Relaxed structures: Fd-3m LaPt2(111) on P63/mmc InGaO3(0001)

2 cells of LaPt2(111) on 6 of InGaO3(0001), with [10-1] along [01-10]; the film is strained by +4.3% and +4.3% in the plane and −3.5% along its normal. The learned potential PET-MAD placed the film on the substrate, for up to three pairs of terminations. DFT then relaxed up to 6 Å on each side of the interface, with the rest of the substrate held and the rest of the film rigid, and the same atoms of each slab alone.

The interface (18 Ga, 18 In, 12 La, 54 O and 24 Pt atoms), relaxed in r2SCAN+rVV10:
126
Lattice="-4.9823 -2.8765 0 4.9823 -8.6296 0 0 0 44.8" pbc="T T F"
O 1.264 -8.862 6.803
O -0.396 -5.986 6.803
O -2.057 -3.109 6.803
Ga 0.373 -7.459 7.503
Ga -1.288 -4.582 7.503
Ga -2.949 -1.706 7.503
O 0.043 -7.645 9.285
O -1.617 -4.769 9.285
O -3.278 -1.892 9.285
O 3.28 -7.694 9.367
O 1.619 -4.818 9.367
O -0.042 -1.941 9.367
In 3.279 -5.777 10.322
In 1.618 -2.9 10.322
In -0.042 -0.024 10.322
In 1.691 -8.611 10.479
In 0.03 -5.734 10.479
In -1.631 -2.858 10.479
O 0.01 -9.581 11.409
O -1.651 -6.705 11.409
O -3.312 -3.828 11.409
O 3.31 -9.593 11.486
O 1.65 -6.716 11.486
O -0.011 -3.84 11.486
Ga 0 -9.588 13.403
O 1.661 -8.629 13.403
Ga -1.661 -6.712 13.403
Ga 1.661 -6.712 13.403
O 0 -5.753 13.403
O 3.321 -5.753 13.403
Ga -3.322 -3.835 13.403
Ga 0 -3.835 13.403
O -1.661 -2.876 13.403
O 1.661 -2.876 13.403
Ga -1.661 -0.959 13.403
O 0 0 13.403
O 0 -9.588 15.359
O -1.661 -6.712 15.359
O 1.661 -6.712 15.359
O -3.322 -3.835 15.359
O 0 -3.835 15.359
O -1.661 -0.959 15.359
In 1.661 -8.629 16.41
In 0 -5.753 16.41
In 3.321 -5.753 16.41
In -1.661 -2.876 16.41
In 1.661 -2.876 16.41
In 0 0 16.41
O 0 -7.671 17.462
O 3.322 -7.671 17.462
O -1.661 -4.794 17.462
O 1.661 -4.794 17.462
O -3.321 -1.918 17.462
O 0 -1.918 17.462
O 1.661 -8.629 19.417
Ga 0 -7.671 19.417
Ga 3.322 -7.671 19.417
O 0 -5.753 19.417
O 3.321 -5.753 19.417
Ga -1.661 -4.794 19.417
Ga 1.661 -4.794 19.417
O -1.661 -2.876 19.417
O 1.661 -2.876 19.417
Ga -3.321 -1.918 19.417
Ga 0 -1.918 19.417
O 0 0 19.417
O 1.617 -10.535 21.404
O -0.038 -7.692 21.357
O 3.385 -7.68 21.371
O -1.654 -4.802 21.379
O 1.66 -4.742 21.381
O 0.005 -1.905 21.391
In 1.657 -8.575 22.316
In 0.043 -5.76 22.39
In 3.28 -5.769 22.392
In -1.692 -2.881 22.374
In -3.313 -5.718 22.455
In -4.956 -2.901 22.506
O 3.288 -9.587 23.455
O -1.592 -6.72 23.474
O 1.664 -6.74 23.456
O -0.045 -3.794 23.466
O -0.062 -9.551 23.608
O -3.292 -3.863 23.62
Ga -1.328 -6.455 25.332
Ga -0.308 -3.838 25.345
Ga -0.47 -9.285 25.435
La 2.558 -9.354 25.605
O 1.655 -3.769 25.69
O 0.694 -10.822 25.982
O 3.081 -7.286 26.338
La -3.285 -4.352 26.297
La 1.581 -5.672 27.113
Pt -0.501 -7.658 27.258
Pt -1.007 -2.444 27.285
La -0.086 -10.667 28.164
Pt 2.885 -9.549 29.444
Pt -1.87 -6.406 29.351
Pt -2.015 -3.647 29.447
Pt 0.556 -2.121 29.51
Pt 0.631 -7.887 29.63
Pt 2.994 -6.31 29.697
La 0.544 -4.974 30.842
La 0.703 -10.89 31.267
Pt -2.651 -5.132 31.633
Pt 2.388 -8.025 31.667
La -0.99 -7.946 32.119
La -0.99 -2.192 32.119
Pt 1.514 -9.386 33.798
Pt 3.992 -7.942 33.797
Pt 1.498 -6.512 33.794
Pt -0.99 -5.066 33.797
Pt -3.485 -3.635 33.794
Pt 1.514 -3.633 33.798
La -0.994 -7.94 35.452
La -0.994 -2.187 35.452
Pt 0.674 -10.825 35.914
Pt 0.674 -5.072 35.914
La 2.327 -7.937 37.165
La -2.656 -5.06 37.165
Pt -0.185 -9.332 37.97
Pt -0.191 -6.549 37.976
Pt 2.384 -5.062 37.979
Pt -0.185 -3.579 37.97
Pt -2.598 -2.185 37.979
Pt -0.191 -0.796 37.976

The strained slab of Fd-3m LaPt2(111) alone (12 La and 24 Pt atoms), relaxed in r2SCAN+rVV10:
36
Lattice="-4.9823 -2.8765 0 4.9823 -8.6296 0 0 0 25.6" pbc="T T F"
La -1.1 -2.024 7.311
La 1.612 -6.717 7.388
La -2.343 -5.629 7.356
Pt -0.944 -8.044 7.703
Pt 0.209 -4.297 8.051
La 0.469 -10.492 8.388
Pt 3.043 -9.196 9.644
Pt -1.983 -3.464 9.8
Pt 0.592 -1.979 9.8
Pt 0.621 -7.893 10
Pt -1.843 -6.484 9.984
Pt 3.126 -6.445 10
La 0.579 -4.925 11.137
La 0.661 -10.822 11.615
Pt 2.335 -7.966 12.077
Pt -2.705 -4.989 12.058
La -1.028 -7.896 12.518
La -1.028 -2.143 12.518
Pt 1.475 -9.336 14.197
Pt 3.954 -7.893 14.196
Pt 1.46 -6.463 14.193
Pt -1.028 -5.016 14.196
Pt -3.523 -3.586 14.193
Pt 1.475 -3.583 14.197
La -1.032 -7.891 15.851
La -1.032 -2.138 15.851
Pt 0.635 -10.776 16.313
Pt 0.635 -5.023 16.313
La 2.289 -7.887 17.564
La -2.694 -5.011 17.564
Pt -0.223 -9.283 18.369
Pt -0.229 -6.5 18.375
Pt 2.346 -5.012 18.378
Pt -0.223 -3.53 18.369
Pt -2.636 -2.136 18.378
Pt -0.229 -0.747 18.375
